Relaxed structures: Pnma K2SO4(001) on P63/m Si3N4(10-10)

1 cell of K2SO4(001) on 2 of Si3N4(10-10), with [010] along [0001]; the film is strained by +3.0% and +2.3% in the plane and −1.6% along its normal. The learned potential PET-MAD placed the film on the substrate, for up to three pairs of terminations. DFT then relaxed up to 6 Å on each side of the interface, with the rest of the substrate held and the rest of the film rigid, and the same atoms of each slab alone.

The interface (16 K, 48 N, 32 O, 8 S and 36 Si atoms), relaxed in r2SCAN+rVV10:
140
Lattice="5.8054 0 0 0 7.5971 0 0 0 51.2" pbc="T T F"
N 2.179 3.792 6.566
N 5.082 3.792 6.566
N 2.175 6.566 6.684
N 5.078 6.566 6.684
Si 0.724 7.366 6.746
Si 3.627 7.366 6.746
N 0.725 1.39 6.868
N 3.628 1.39 6.868
Si 2.177 2.332 7.272
Si 5.08 2.332 7.272
Si 2.178 5.009 7.64
Si 5.08 5.009 7.64
N 0.726 5.274 8.595
N 3.629 5.274 8.595
N 2.177 2.349 9.029
N 5.08 2.349 9.029
Si 0.726 2.409 9.971
Si 3.629 2.409 9.971
Si 0.724 5.399 10.332
Si 3.627 5.399 10.332
N 2.175 6.233 10.774
N 5.078 6.233 10.774
N 0.725 1.015 10.99
N 3.628 1.015 10.99
N 0.725 3.803 10.996
N 3.628 3.803 10.996
Si 2.177 0.215 11.483
Si 5.08 0.215 11.483
Si 0.726 3.583 12.718
Si 3.628 3.583 12.718
N 2.177 0 13.197
N 5.08 0 13.197
N 2.177 2.776 13.218
N 5.08 2.776 13.218
N 0.726 5.169 13.419
N 3.628 5.169 13.419
Si 2.177 6.005 13.868
Si 5.08 6.005 13.868
Si 2.177 1.377 14.241
Si 5.08 1.377 14.241
N 0.726 1.406 15.189
N 3.628 1.406 15.189
N 2.177 6.191 15.591
N 5.08 6.191 15.591
Si 0.726 6.22 16.54
Si 3.628 6.22 16.54
Si 0.726 1.592 16.912
Si 3.628 1.592 16.912
N 2.177 2.428 17.362
N 5.08 2.428 17.362
N 0.726 0 17.583
N 3.628 0 17.583
N 0.726 4.821 17.562
N 3.628 4.821 17.562
Si 2.177 4.014 18.062
Si 5.08 4.014 18.062
Si 0.726 7.382 19.298
Si 3.628 7.382 19.298
N 2.178 3.793 19.785
N 5.08 3.796 19.788
N 2.176 6.575 19.784
N 5.08 6.576 19.787
N 0.729 1.369 19.997
N 3.631 1.368 19.992
Si 2.182 2.195 20.461
Si 5.081 2.194 20.457
Si 2.176 5.185 20.809
Si 5.076 5.187 20.815
N 0.727 5.243 21.759
N 3.621 5.252 21.76
N 2.191 2.323 22.193
N 5.079 2.312 22.188
Si 0.728 2.504 23.142
Si 3.641 2.502 23.153
Si 0.74 5.272 23.495
Si 3.634 5.281 23.5
N 2.182 6.18 24.004
N 5.083 6.178 23.958
N 0.707 1.013 24.142
N 0.779 3.779 24.191
N 3.71 3.788 24.179
N 3.605 1.017 24.275
Si 2.138 0.178 24.479
Si 5.074 0.176 24.457
K 2.44 2.975 26.163
O 5.238 7.488 26.257
O 1.874 0.17 26.365
K 5.338 4.509 26.403
S 0.565 0.462 27.103
O 0.36 1.884 27.285
O 3.102 4.886 27.816
O 0.581 7.326 28.36
O 3.28 2.63 28.753
K 3.4 7.414 28.919
S 3.254 4.088 29.058
O 4.528 4.468 29.72
O 2.114 4.377 29.956
K 0.402 2.329 30.089
K 0.424 6.066 31.072
O 2.12 0.701 31.578
O 4.539 0.703 31.578
K 3.331 3.48 32.168
O 3.331 6.288 32.216
S 3.33 0.172 32.258
O 0.426 3.725 32.42
O 3.331 0.671 33.658
S 0.428 4.219 33.822
K 0.428 0.911 33.913
O 0.427 5.699 33.87
O 1.638 3.685 34.497
O 5.025 3.685 34.501
K 3.33 5.895 35.009
K 3.331 2.096 35.951
O 1.639 7.483 36.461
O 5.024 7.487 36.46
K 0.427 4.708 37.046
S 0.429 0.419 37.139
O 0.432 1.9 37.097
O 3.332 4.464 37.3
O 0.427 7.517 38.54
O 3.335 2.488 38.747
S 3.331 3.968 38.702
K 3.33 7.276 38.793
O 2.119 4.498 39.377
O 4.539 4.505 39.381
K 0.424 2.31 39.885
K 0.424 6.127 40.853
O 2.114 0.739 41.444
O 4.538 0.736 41.448
K 3.328 3.452 41.916
O 3.323 6.278 41.88
S 3.324 0.149 42.083
O 0.419 3.836 42.162
O 3.321 0.478 43.531
K 0.425 1.079 43.639
S 0.424 4.23 43.604
O 0.417 5.715 43.731
O 1.645 3.666 44.224
O 5.019 3.656 44.236
K 3.335 5.644 44.63

The strained slab of Pnma K2SO4(001) alone (16 K, 32 O and 8 S atoms), relaxed in r2SCAN+rVV10:
56
Lattice="5.8054 0 0 0 7.5971 0 0 0 32" pbc="T T F"
K 3.351 1.888 6.849
O 1.666 7.496 7.248
O 5.04 7.511 7.251
O 0.464 1.959 7.753
K 0.458 4.915 7.845
S 0.454 0.474 7.877
O 3.357 4.319 7.952
O 0.454 0.076 9.319
S 3.361 3.982 9.399
O 3.369 2.513 9.595
K 3.359 7.286 9.564
O 2.148 4.563 10.039
O 4.572 4.574 10.036
K 0.455 2.368 10.629
K 0.457 6.148 11.594
O 2.151 0.737 12.1
O 4.571 0.739 12.1
K 3.362 3.516 12.689
O 3.362 6.324 12.738
S 3.361 0.208 12.78
O 0.457 3.761 12.942
O 3.362 0.707 14.18
S 0.459 4.255 14.344
K 0.459 0.947 14.435
O 0.458 5.735 14.392
O 1.669 3.721 15.019
O 5.056 3.721 15.023
K 3.361 5.931 15.531
K 3.362 2.132 16.473
O 1.67 7.519 16.983
O 5.055 7.524 16.982
O 0.463 1.936 17.619
K 0.458 4.744 17.568
S 0.46 0.455 17.661
O 3.363 4.5 17.822
O 0.458 7.553 19.061
S 3.362 4.004 19.223
O 3.366 2.524 19.269
K 3.361 7.312 19.315
O 2.15 4.534 19.899
O 4.57 4.541 19.903
K 0.455 2.346 20.407
K 0.455 6.163 21.375
O 2.145 0.775 21.966
O 4.569 0.772 21.97
K 3.359 3.488 22.437
O 3.354 6.314 22.402
S 3.355 0.185 22.605
O 0.45 3.872 22.683
O 3.352 0.514 24.053
S 0.455 4.266 24.126
K 0.456 1.115 24.161
O 0.448 5.751 24.253
O 1.676 3.702 24.746
O 5.05 3.692 24.757
K 3.366 5.68 25.151
